Relaxed crystal structures

Li3VF6 (Pna21), relaxed in r2SCAN+U:
{"group": "Pna2_1", "cell": {"a": 9.477, "b": 8.46, "c": 5.01}, "sites": [["Li", "4a", 0.1014, 0.0559, 0], ["Li", "4a", 0.1246, 0.6351, 0.4931], ["Li", "4a", 0.1496, 0.4473, 0.9959], ["V", "4a", 0.1288, 0.2593, 0.498], ["F", "4a", 0.0097, 0.4191, 0.6779], ["F", "4a", 0.0202, 0.0918, 0.6519], ["F", "4a", 0.0221, 0.2555, 0.1669], ["F", "4a", 0.2311, 0.4389, 0.3495], ["F", "4a", 0.241, 0.2639, 0.82], ["F", "4a", 0.2505, 0.1072, 0.3135]]}

VOF2 (Cc), relaxed in r2SCAN+U:
{"group": "Cc", "cell": {"a": 8.864, "b": 5.154, "c": 5.286, "beta": 123.59}, "sites": [["V", "4a", 0, 0.2402, 0], ["O", "4a", 0.2131, 0.1778, 0.2161], ["F", "4a", 0.0024, 0.4365, 0.6895], ["F", "4a", 0.4233, 0.4419, 0.732]]}

V2OF5 (P1), relaxed in r2SCAN+U:
{"group": "P1", "cell": {"a": 5.074, "b": 5.117, "c": 5.288, "alpha": 90.78, "beta": 118.18, "gamma": 119.25}, "sites": [["V", "1a", 0, 0, 0], ["V", "1a", 0.0074, 0.4849, 0.4764], ["O", "1a", 0.0715, 0.3343, 0.2515], ["F", "1a", 0.1135, 0.2533, 0.7576], ["F", "1a", 0.4945, 0.1392, 0.2604], ["F", "1a", 0.4975, 0.8523, 0.7411], ["F", "1a", 0.8842, 0.7421, 0.2429], ["F", "1a", 0.9048, 0.6435, 0.7401]]}

V2OF5 (P1), relaxed in HSE06:
{"group": "P1", "cell": {"a": 5.285, "b": 5.299, "c": 5.352, "alpha": 90.7, "beta": 119.4, "gamma": 119.4}, "sites": [["V", "1a", 0, 0, 0], ["V", "1a", 0.0046, 0.4804, 0.4763], ["O", "1a", 0.0327, 0.2944, 0.2613], ["F", "1a", 0.0882, 0.2802, 0.7777], ["F", "1a", 0.5, 0.1869, 0.2771], ["F", "1a", 0.4981, 0.8175, 0.7301], ["F", "1a", 0.9143, 0.728, 0.2306], ["F", "1a", 0.9567, 0.7051, 0.7389]]}

LiVF3 (R3c), relaxed in r2SCAN+U:
{"group": "R3c", "cell": {"a": 5.167, "c": 14.115}, "sites": [["Li", "6a", 0, 0, 0], ["V", "6a", 0, 0, 0.2074], ["F", "18b", 0.0074, 0.3165, 0.1146]]}

Li4V3OF11 (P1), relaxed in r2SCAN+U:
{"group": "P1", "cell": {"a": 5.583, "b": 5.942, "c": 6.238, "alpha": 100.47, "beta": 100.46, "gamma": 97.14}, "sites": [["Li", "1a", 0, 0, 0], ["Li", "1a", 0.1799, 0.2558, 0.5891], ["Li", "1a", 0.476, 0.9748, 0.7712], ["Li", "1a", 0.7175, 0.4581, 0.8279], ["V", "1a", 0.3248, 0.5969, 0.1316], ["V", "1a", 0.6213, 0.2202, 0.285], ["V", "1a", 0.8988, 0.741, 0.4861], ["O", "1a", 0.6418, 0.5494, 0.2681], ["F", "1a", 0.0021, 0.6607, 0.0099], ["F", "1a", 0.1296, 0.9896, 0.7319], ["F", "1a", 0.2205, 0.6992, 0.4154], ["F", "1a", 0.2549, 0.2708, 0.1802], ["F", "1a", 0.3717, 0.4827, 0.8403], ["F", "1a", 0.4428, 0.9169, 0.099], ["F", "1a", 0.4918, 0.1669, 0.5445], ["F", "1a", 0.6975, 0.7829, 0.6994], ["F", "1a", 0.7397, 0.2031, 0.992], ["F", "1a", 0.8864, 0.0205, 0.3435], ["F", "1a", 0.9017, 0.4203, 0.5628]]}

LiV3O3F7 (P1), relaxed in r2SCAN+U:
{"group": "P1", "cell": {"a": 7.32, "b": 7.229, "c": 8.165, "alpha": 77.55, "beta": 63.25, "gamma": 60.25}, "sites": [["Li", "1a", 0, 0, 0], ["Li", "1a", 0.2341, 0.5664, 0.5082], ["V", "1a", 0.134, 0.08, 0.5227], ["V", "1a", 0.397, 0.1014, 1.0095], ["V", "1a", 0.42, 0.5676, 0.0288], ["V", "1a", 0.6689, 0.0965, 0.4886], ["V", "1a", 0.6701, 0.5612, 0.5033], ["V", "1a", 0.9231, 0.5929, 0.9901], ["O", "1a", 0.0964, 0.6653, 0.9999], ["O", "1a", 0.4429, 0.2879, 0.0422], ["O", "1a", 0.58, 0.3616, 0.4721], ["O", "1a", 0.6655, 0.5118, 0.023], ["O", "1a", 0.9066, 1.0112, 0.5162], ["O", "1a", 0.927, 0.3757, 0.4859], ["F", "1a", -0.0011, 0.1031, 0.7748], ["F", "1a", 0.0434, 0.5329, 0.7444], ["F", "1a", 0.0776, 0.2889, 0.0453], ["F", "1a", 0.232, 0.6162, 0.2763], ["F", "1a", 0.2959, 0.0141, 0.2589], ["F", "1a", 0.3092, 0.8787, -0.0114], ["F", "1a", 0.33, 0.7664, 0.5428], ["F", "1a", 0.3568, 0.1639, 0.487], ["F", "1a", 0.5227, 0.5409, 0.7654], ["F", "1a", 0.4708, 0.13, 0.751], ["F", "1a", 0.7035, 0.8734, 0.9466], ["F", "1a", 0.676, 0.8107, 0.5409], ["F", "1a", 0.7271, 0.6472, 0.2539], ["F", "1a", 0.7872, 0.0383, 0.2475]]}

K2NaVOF5 (I4mm), relaxed in r2SCAN+U:
{"group": "I4mm", "cell": {"a": 5.858, "c": 8.193}, "sites": [["K", "4b", 0, 0.5, 0], ["Na", "2a", 0, 0, 0.2477], ["V", "2a", 0, 0, 0.7634], ["O", "2a", 0, 0, 0.9635], ["F", "2a", 0, 0, 0.5171], ["F", "8c", 0.2321, 0.2321, 0.7375]]}

LiVF5·H2O (C2), relaxed in r2SCAN+U:
{"group": "C2", "cell": {"a": 9.256, "b": 6.422, "c": 7.673, "beta": 94.04}, "sites": [["Li", "4c", 0.2236, 0, 0.2596], ["V", "2a", 0, 0.7284, 0], ["V", "2b", 0, 0.2539, 0.5], ["O", "2a", 0, 0.41, 0], ["O", "2b", 0, 0.5702, 0.5], ["H", "4c", 0.0368, 0.3232, 0.9099], ["H", "4c", 0.0372, 0.657, 0.4087], ["F", "2a", 0, 0.009, 0], ["F", "2b", 0, 0.9758, 0.5], ["F", "4c", 0.1048, 0.748, 0.2178], ["F", "4c", 0.1152, 0.2896, 0.7005], ["F", "4c", 0.1638, 0.685, 0.8941], ["F", "4c", 0.1628, 0.2433, 0.3736]]}

BaVOF4 (Fdd2), relaxed in r2SCAN+U:
{"group": "Fdd2", "cell": {"a": 7.869, "b": 27.661, "c": 7.36}, "sites": [["Ba", "16b", 0.0088, 0.1955, 0], ["V", "16b", -0.002, 0.1729, 0.5045], ["O", "16b", 0.0897, 0.4536, 0.8195], ["F", "16b", 0.0172, 0.1186, 0.6775], ["F", "16b", 0.0888, 0.2811, 0.8347], ["F", "16b", 0.083, 0.1376, 0.3018], ["F", "16b", 0.0861, 0.0493, 0.9205]]}

MgV2O2F6 (P1), relaxed in r2SCAN+U:
{"group": "P1", "cell": {"a": 5.279, "b": 5.279, "c": 5.955, "alpha": 90.31, "beta": 64.75, "gamma": 88.13}, "sites": [["Mg", "1a", 0, 0, 0], ["V", "1a", 0.4322, 0.2797, 0.5536], ["V", "1a", 0.9186, 0.7265, 0.5587], ["O", "1a", 0.2083, 0.4686, 0.5047], ["O", "1a", 0.6855, 0.539, 0.5432], ["F", "1a", 0.1111, 0.8315, 0.2264], ["F", "1a", 0.218, 0.9677, 0.6163], ["F", "1a", 0.2441, 0.2865, 0.9076], ["F", "1a", 0.6629, 0.1695, 0.2228], ["F", "1a", 0.7104, 0.0454, 0.6263], ["F", "1a", 0.826, 0.7271, 0.9045]]}

Rb2VOF5 (Imm2), relaxed in r2SCAN+U:
{"group": "Imm2", "cell": {"a": 6.499, "b": 9.314, "c": 6.674}, "sites": [["Rb", "4d", 0, 0.2459, 0], ["V", "2a", 0, 0, 0.4973], ["O", "2a", 0, 0, 0.7381], ["F", "2a", 0, 0, 0.2025], ["F", "4c", 0.2807, 0, 0.469], ["F", "4d", 0, 0.1979, 0.4691]]}

LiVOF3 (P21), relaxed in r2SCAN+U:
{"group": "P2_1", "cell": {"a": 5.284, "b": 5.196, "c": 5.664, "beta": 116.37}, "sites": [["Li", "2a", 0.2529, 0, 0.533], ["V", "2a", 0.2299, 0.2918, 1.0066], ["O", "2a", 0.0521, 0.5452, 1.0241], ["F", "2a", 0.0853, 0.299, 0.6311], ["F", "2a", 0.4382, 0.2076, 0.3662], ["F", "2a", 0.4259, 0.9739, -0.0627]]}
